Relaxed point defects in Ba2ZnGa (P21/m)

Each is one defect in a periodic cell, named by the atoms that it adds and removes. Nearby atoms may have rearranged, and its site needn't be the most stable one. Unless it was free, the lattice is the bulk crystal's, which may come from another functional.

One Zn vacancy (Ba24Ga12Zn11, net moment 5.2 μB), relaxed in r2SCAN:
47
Lattice="4.6578 0 9.7652 7.5701 0 -9.6039 15.1403 13.9312 -19.2078" pbc="T T T"
Ga 21.227 12.787 -26.568
Ba 20.494 12.854 -23.216
Zn 17.424 12.761 -21.826
Zn 23.535 12.781 -21.744
Ba 19.706 10.444 -19.868
Ba 16.696 8.127 -18.504
Ba 16.665 12.704 -18.524
Ba 22.827 12.723 -18.42
Ga 13.624 8.127 -16.984
Ga 19.686 12.761 -16.873
Zn 18.978 10.451 -16.521
Ba 15.898 10.449 -15.118
Ba 22.041 10.439 -15.026
Ba 12.925 8.127 -13.613
Ba 19.047 8.127 -13.521
Ba 19.036 12.692 -13.496
Zn 9.854 3.492 -12.222
Zn 9.866 8.127 -12.217
Zn 15.955 8.127 -12.136
Ga 15.205 5.802 -11.765
Ga 15.205 10.451 -11.765
Ga 21.295 10.439 -11.67
Ba 12.136 5.809 -10.264
Ba 18.244 10.431 -10.143
Ba 9.095 3.549 -8.92
Ba 15.217 8.127 -8.815
Ga 6.086 3.466 -7.36
Ga 12.116 3.492 -7.27
Ga 12.167 8.127 -7.276
Zn 11.407 5.802 -6.917
Zn 17.541 5.799 -6.829
Zn 17.541 10.454 -6.829
Ba 8.526 1.161 -5.607
Ba 8.328 5.804 -5.515
Ba 14.471 5.814 -5.422
Ba 5.354 3.399 -4.008
Ba 11.466 3.561 -3.892
Zn 8.394 3.472 -2.536
Ga 7.6 1.161 -2.173
Ga 13.725 5.814 -2.066
Ba 10.714 1.161 -0.582
Ba 10.674 5.822 -0.539
Ba 4.547 1.161 -0.328
Ba 7.687 3.53 0.788
Zn 9.93 1.161 2.765
Ba 6.596 1.161 4.012
Ga 6.249 1.161 7.511

One interstitial N atom (Ba24Ga12NZn12, net moment 1.9 μB), relaxed in r2SCAN with the lattice free:
49
Lattice="4.6642 0 9.7755 7.6134 0 -9.6304 15.2268 13.9398 -19.2607" pbc="T T T"
Ga 21.358 12.775 -26.687
Ba 20.603 12.775 -23.509
Zn 17.593 12.775 -21.971
Zn 23.55 12.775 -22.032
Ba 19.828 10.493 -19.948
Ba 16.619 12.775 -18.707
Ba 16.83 8.126 -18.557
Ba 23.197 12.775 -18.634
Ga 13.729 8.136 -17.032
Ga 19.857 12.775 -17.024
Zn 19.084 10.462 -16.621
Ba 16.03 10.428 -15.176
Ba 22.104 10.455 -15.152
Ba 12.995 8.108 -13.634
Ba 19.16 8.127 -13.584
Ba 19.145 12.775 -13.578
Zn 9.914 3.489 -12.251
Zn 9.914 8.121 -12.251
Zn 16.041 8.128 -12.211
Ga 15.315 5.805 -11.769
Ga 15.3 10.445 -11.823
Ga 21.453 10.456 -11.796
Ba 12.217 5.805 -10.266
Ba 18.405 10.481 -10.167
N 18.426 12.775 -9.216
Ba 9.217 3.485 -8.927
Ba 15.319 8.139 -8.875
Ga 6.115 3.474 -7.402
Ga 12.254 3.479 -7.329
Ga 12.254 8.132 -7.329
Zn 11.48 5.805 -6.953
Zn 17.645 5.805 -6.844
Zn 17.603 10.386 -6.733
Ba 8.417 1.183 -5.546
Ba 8.395 5.805 -5.539
Ba 14.536 5.805 -5.502
Ba 5.382 3.502 -4.004
Ba 11.547 3.484 -3.953
Zn 8.428 3.482 -2.58
Ga 7.686 1.165 -2.193
Ga 13.806 5.805 -2.102
Ba 4.601 1.118 -0.688
Ba 10.791 1.13 -0.536
Ba 10.75 5.805 -0.503
Ba 7.706 3.471 0.755
Zn 3.857 1.148 2.64
Zn 9.989 1.224 2.897
Ba 6.877 1.155 4.108
Ga 6.226 1.154 7.465

One interstitial F atom (Ba32FGa16Zn16, net moment 8.2 μB), relaxed in r2SCAN with the lattice free:
65
Lattice="-10.7859 0 -9.8224 12.2817 -9.3013 0.1185 -12.2817 -9.3013 -0.1185" pbc="T T T"
Ba -15.425 -10.471 -9.18
Ba -15.368 -5.802 -9.168
Ba -9.26 -5.797 -9.152
Ba -9.26 -1.165 -9.152
Ba -9.192 -15.109 -9.136
Ba -9.192 -10.455 -9.136
Ba -3.143 -5.792 -9.061
Ba -3.086 -10.461 -9.05
F -10.042 -12.782 -8.606
Ga -18.504 -10.45 -7.643
Ga -12.317 -5.807 -7.568
Ga -12.447 -15.144 -7.527
Ga -6.159 -15.111 -7.543
Ga -6.159 -10.453 -7.543
Ga -12.447 -10.42 -7.527
Ga -6.223 -5.813 -7.525
Ga -0.035 -10.456 -7.45
Zn -13.151 -8.092 -7.176
Zn -6.973 -3.481 -7.184
Zn -6.975 -17.425 -7.126
Zn -13.261 -12.782 -7.116
Zn -6.799 -12.782 -7.057
Zn -0.808 -12.782 -7.1
Zn -0.87 -8.171 -7.057
Zn -6.975 -8.14 -7.126
Ba -10.106 -12.782 -5.923
Ba -16.208 -8.135 -5.785
Ba -10.023 -3.481 -5.837
Ba -10.08 -8.129 -5.718
Ba -3.926 -8.128 -5.667
Ba -3.818 -12.782 -5.621
Ba 2.201 -8.134 -5.6
Ba -3.993 -3.481 -5.643
Ba -6.881 -15.095 -4.172
Ba -13.072 -10.459 -4.176
Ba -6.881 -10.469 -4.172
Ba -0.731 -15.092 -4.073
Ba -0.731 -10.472 -4.073
Ba -6.912 -5.816 -4.149
Ba -0.79 -5.804 -4.058
Ba 5.369 -10.448 -4.031
Zn -9.988 -10.458 -2.767
Zn -3.834 -15.105 -2.674
Zn -3.834 -10.46 -2.674
Zn -9.967 -5.82 -2.732
Zn -3.869 -5.812 -2.657
Zn -3.869 -1.149 -2.657
Zn 2.315 -10.444 -2.613
Zn 2.293 -5.805 -2.649
Ga 1.593 -12.782 -2.397
Ga -10.786 -8.134 -2.356
Ga -4.641 -8.139 -2.31
Ga -4.61 -3.481 -2.291
Ga 1.511 -3.481 -2.317
Ga -4.549 -12.782 -2.229
Ga 1.496 -8.129 -2.238
Ga 7.64 -8.124 -2.192
Ba -7.722 -12.782 -0.781
Ba -7.712 -8.141 -0.768
Ba -1.602 -17.419 -0.685
Ba 4.634 -12.782 -0.662
Ba -1.602 -8.145 -0.685
Ba -1.554 -3.481 -0.705
Ba 4.57 -8.122 -0.65
Ba -1.416 -12.782 -0.509

One interstitial He atom (Ba32Ga16HeZn16, net moment 8.7 μB), relaxed in r2SCAN with the lattice free:
65
Lattice="-10.7691 0 -9.8636 12.2281 -9.306 0.1581 -12.2281 -9.306 -0.1581" pbc="T T T"
Ba -15.299 -10.359 -9.269
Ba -9.228 -15.122 -9.151
Ba -9.228 -10.47 -9.151
Ba -15.347 -5.796 -9.226
Ba -3.119 -10.49 -9.068
Ba -3.071 -5.926 -9.111
Ba -9.222 -5.81 -9.143
Ba -9.222 -1.17 -9.143
He -16.185 -12.796 -8.642
Ga -18.403 -10.464 -7.69
Ga -12.293 -15.12 -7.63
Ga -12.293 -10.472 -7.63
Ga -12.291 -5.814 -7.614
Ga -6.188 -15.124 -7.526
Ga -6.188 -10.468 -7.526
Ga -0.063 -10.472 -7.456
Ga -6.174 -5.821 -7.532
Zn -13.065 -8.14 -7.267
Zn -6.953 -17.447 -7.179
Zn -13.031 -12.796 -7.228
Zn -6.945 -12.796 -7.171
Zn -6.953 -8.144 -7.179
Zn -6.979 -3.49 -7.161
Zn -0.831 -12.796 -7.091
Zn -0.837 -8.145 -7.109
Ba -16.142 -8.147 -5.852
Ba -9.999 -12.796 -5.753
Ba -10.023 -8.142 -5.789
Ba -10.031 -3.49 -5.755
Ba -3.908 -12.796 -5.677
Ba -3.914 -8.139 -5.694
Ba 2.205 -8.143 -5.631
Ba -3.906 -3.49 -5.64
Ba -12.984 -10.472 -4.262
Ba -6.873 -15.128 -4.164
Ba -6.873 -10.463 -4.164
Ba -6.887 -5.815 -4.168
Ba -0.761 -15.128 -4.09
Ba -0.761 -10.463 -4.09
Ba -0.756 -5.813 -4.103
Ba 5.341 -10.471 -4.01
Zn -9.947 -10.475 -2.756
Zn -9.95 -5.818 -2.757
Zn -3.833 -15.123 -2.694
Zn -3.833 -10.468 -2.694
Zn -3.841 -5.809 -2.693
Zn -3.841 -1.17 -2.693
Zn 2.278 -10.468 -2.599
Zn 2.281 -5.811 -2.597
Ga -10.712 -8.147 -2.418
Ga -4.615 -12.796 -2.319
Ga 1.508 -12.796 -2.251
Ga -4.594 -8.135 -2.312
Ga 1.516 -8.139 -2.26
Ga -4.623 -3.49 -2.306
Ga 1.48 -3.49 -2.25
Ga 7.634 -8.15 -2.154
Ba -7.713 -12.796 -0.812
Ba -7.68 -8.136 -0.784
Ba -1.534 -17.477 -0.711
Ba -1.539 -12.796 -0.722
Ba -1.534 -8.115 -0.711
Ba -1.569 -3.49 -0.709
Ba 4.544 -12.796 -0.63
Ba 4.548 -8.15 -0.626

One interstitial Cl atom (Ba32ClGa16Zn16, net moment 7.1 μB), relaxed in r2SCAN with the lattice free:
65
Lattice="-10.782 0 -9.9496 12.2234 -9.3306 0.1789 -12.2234 -9.3306 -0.1788" pbc="T T T"
Ba -15.357 -10.531 -9.303
Ba -15.401 -5.803 -9.28
Ba -9.252 -5.705 -9.28
Ba -9.252 -1.306 -9.28
Ba -9.319 -15.749 -9.141
Ba -3.178 -10.538 -9.101
Ba -9.319 -9.923 -9.141
Ba -3.134 -5.811 -9.124
Cl -9.424 -12.836 -8.896
Ga -18.437 -10.507 -7.755
Ga -12.301 -5.854 -7.71
Ga -12.39 -15.178 -7.626
Ga -6.2 -15.202 -7.576
Ga -12.39 -10.494 -7.626
Ga -6.2 -10.47 -7.576
Ga -6.213 -5.834 -7.577
Ga -0.077 -10.487 -7.532
Zn -13.089 -8.148 -7.324
Zn -6.962 -3.505 -7.321
Zn -6.954 -17.525 -7.167
Zn -13.178 -12.836 -7.229
Zn -0.864 -12.836 -7.218
Zn -6.954 -8.147 -7.167
Zn -0.865 -8.193 -7.145
Zn -6.756 -12.836 -6.961
Ba -10.024 -3.505 -6.049
Ba -10.035 -12.836 -5.866
Ba -16.129 -8.204 -5.908
Ba -3.839 -12.836 -5.655
Ba -10.07 -8.109 -5.736
Ba -3.906 -8.137 -5.729
Ba -3.997 -3.505 -5.687
Ba 2.153 -8.232 -5.558
Ba -13.041 -10.509 -4.282
Ba -6.868 -15.196 -4.221
Ba -6.868 -10.476 -4.221
Ba -6.952 -5.802 -4.173
Ba -0.755 -15.161 -4.113
Ba -0.755 -10.511 -4.113
Ba -0.818 -5.832 -4.103
Ba 5.271 -10.539 -3.994
Zn -9.975 -10.521 -2.853
Zn -3.834 -15.177 -2.682
Zn -3.834 -10.495 -2.682
Zn -9.994 -5.86 -2.691
Zn -3.907 -5.817 -2.651
Zn 2.249 -5.82 -2.674
Zn -3.907 -1.194 -2.651
Ga 1.527 -12.836 -2.65
Zn 2.229 -10.482 -2.513
Ga -10.754 -8.207 -2.416
Ga -4.651 -8.17 -2.383
Ga -4.497 -12.836 -2.261
Ga -4.762 -3.505 -2.301
Ga 7.573 -8.172 -2.204
Ga 1.47 -8.135 -2.238
Ga 1.483 -3.505 -2.236
Ba -7.644 -12.836 -0.85
Ba -7.642 -8.192 -0.802
Ba -1.667 -17.558 -0.738
Ba -1.667 -8.114 -0.738
Ba -1.622 -3.505 -0.746
Ba -1.343 -12.836 -0.598
Ba 4.581 -8.149 -0.624
Ba 4.244 -12.836 -0.469

One interstitial O atom (Ba32Ga16OZn16, net moment 7.4 μB), relaxed in r2SCAN with the lattice free:
65
Lattice="-10.7674 0 -9.8704 12.2356 -9.2999 0.1465 -12.2355 -9.3 -0.1465" pbc="T T T"
Ba -9.206 -15.127 -9.161
Ba -15.333 -10.451 -9.238
Ba -9.216 -10.451 -9.154
Ba -2.987 -10.451 -9.169
Ba -15.316 -5.784 -9.241
Ba -9.206 -5.775 -9.161
Ba -9.206 -1.151 -9.201
Ba -3.08 -5.818 -9.094
Ga -18.407 -10.451 -7.67
Ga -12.271 -15.103 -7.608
Ga -6.151 -15.103 -7.556
Ga -12.293 -10.451 -7.62
Ga -6.105 -10.451 -7.587
Ga -12.271 -5.799 -7.608
Ga -6.151 -5.799 -7.556
Zn -13.054 -12.772 -7.257
Ga -0.024 -10.451 -7.321
Zn -13.054 -8.129 -7.257
Zn -6.945 -17.425 -7.228
Zn -6.92 -12.768 -7.206
Zn -0.8 -12.777 -7.167
Zn -6.92 -8.134 -7.206
Zn -0.8 -8.125 -7.167
Zn -6.945 -3.477 -7.228
Ba -16.13 -8.107 -5.877
Ba -10.002 -12.778 -5.8
Ba -10.002 -8.124 -5.8
Ba -10.002 -3.447 -5.762
Ba -3.873 -12.76 -5.729
Ba -3.873 -8.142 -5.729
Ba -3.895 -3.495 -5.73
Ba 2.233 -8.154 -5.616
Ba -6.886 -15.072 -4.205
Ba -6.821 -10.451 -4.199
Ba -6.886 -5.83 -4.205
Ba -0.733 -15.069 -4.125
Ba -12.946 -10.451 -4.099
Ba -0.733 -5.832 -4.125
Ba -0.751 -10.451 -4.007
Ba 5.508 -10.451 -3.937
Zn -9.844 -10.451 -2.771
Zn -9.939 -5.786 -2.768
Zn -3.829 -15.11 -2.703
Zn -3.813 -10.451 -2.669
Zn -3.829 -5.792 -2.703
Zn -3.758 -1.151 -2.713
Zn 2.327 -10.451 -2.587
Zn 2.297 -5.816 -2.621
Ga -4.565 -12.778 -2.367
Ga -10.643 -8.117 -2.417
Ga -4.565 -8.124 -2.367
Ga -4.717 -3.521 -2.423
Ga 1.499 -12.773 -2.259
Ga 1.499 -8.129 -2.259
Ga 7.518 -8.081 -2.277
Ga 1.592 -3.484 -2.271
O -2.011 -1.151 -1.673
Ba -1.579 -17.514 -0.823
Ba -7.619 -12.774 -0.803
Ba -7.619 -8.128 -0.803
Ba -1.579 -3.388 -0.823
Ba -1.551 -12.774 -0.694
Ba -1.551 -8.128 -0.694
Ba 4.54 -12.785 -0.635
Ba 4.54 -8.117 -0.635

One interstitial C atom (Ba32CGa16Zn16, net moment 8.8 μB), relaxed in r2SCAN with the lattice free:
65
Lattice="-10.7705 0.0339 -9.8203 12.2985 -9.389 0.1127 -12.2002 -9.2591 -0.1569" pbc="T T T"
Ba -15.333 -5.743 -9.322
Ba -9.121 -15.128 -9.181
Ba -15.296 -10.421 -9.198
Ba -9.174 -10.473 -9.145
Ba -3.041 -10.477 -9.07
Ba -9.158 -5.822 -9.088
Ba -3.056 -5.818 -9.063
Ba -9.242 -1.156 -9.125
Ga -12.173 -15.104 -7.676
Ga -18.397 -10.394 -7.67
Ga -6.068 -15.125 -7.581
Ga -12.232 -10.438 -7.556
Ga -12.288 -5.79 -7.639
Ga -6.122 -10.457 -7.512
Ga 0.003 -10.5 -7.457
Ga -6.114 -5.803 -7.439
Zn -12.947 -12.787 -7.342
Zn -6.856 -17.446 -7.174
Zn -6.844 -12.801 -7.206
Zn -0.746 -12.844 -7.162
Zn -13.057 -8.124 -7.25
Zn -0.778 -8.162 -7.137
Zn -6.922 -8.137 -7.12
Zn -6.898 -3.472 -7.079
Ba -9.905 -12.761 -5.816
Ba -16.125 -8.063 -5.808
Ba -3.81 -12.807 -5.715
Ba -3.866 -8.176 -5.679
Ba -10.028 -8.149 -5.731
Ba -10.013 -3.467 -5.747
Ba -3.781 -3.503 -5.66
Ba 2.264 -8.182 -5.635
Ba -6.806 -15.088 -4.196
Ba -13.088 -10.716 -4.181
Ba -0.69 -15.205 -4.147
Ba -6.827 -10.467 -4.142
Ba -0.701 -10.493 -4.105
Ba -6.769 -5.784 -4.065
Ba -0.631 -5.798 -4.138
Ba 5.419 -10.493 -4.04
C -2.826 -4.337 -3.139
Zn -9.949 -10.441 -2.793
Zn -3.57 -6.072 -2.795
Zn -9.941 -5.805 -2.792
Zn -3.775 -15.033 -2.711
Zn -3.762 -10.448 -2.699
Zn -3.865 -0.896 -2.678
Zn 2.34 -10.516 -2.63
Zn 2.369 -5.867 -2.575
Ga -10.74 -8.132 -2.387
Ga -4.427 -3.329 -2.382
Ga 1.604 -12.862 -2.286
Ga -4.583 -12.739 -2.334
Ga -4.643 -8.174 -2.279
Ga 1.56 -8.19 -2.258
Ga 1.641 -3.535 -2.255
Ga 7.566 -8.037 -2.155
Ba -1.502 -17.476 -0.785
Ba -1.474 -12.809 -0.807
Ba -7.693 -8.144 -0.776
Ba -1.477 -3.524 -0.794
Ba -7.584 -12.795 -0.74
Ba 4.676 -12.79 -0.696
Ba -1.511 -8.177 -0.721
Ba 4.582 -8.147 -0.612
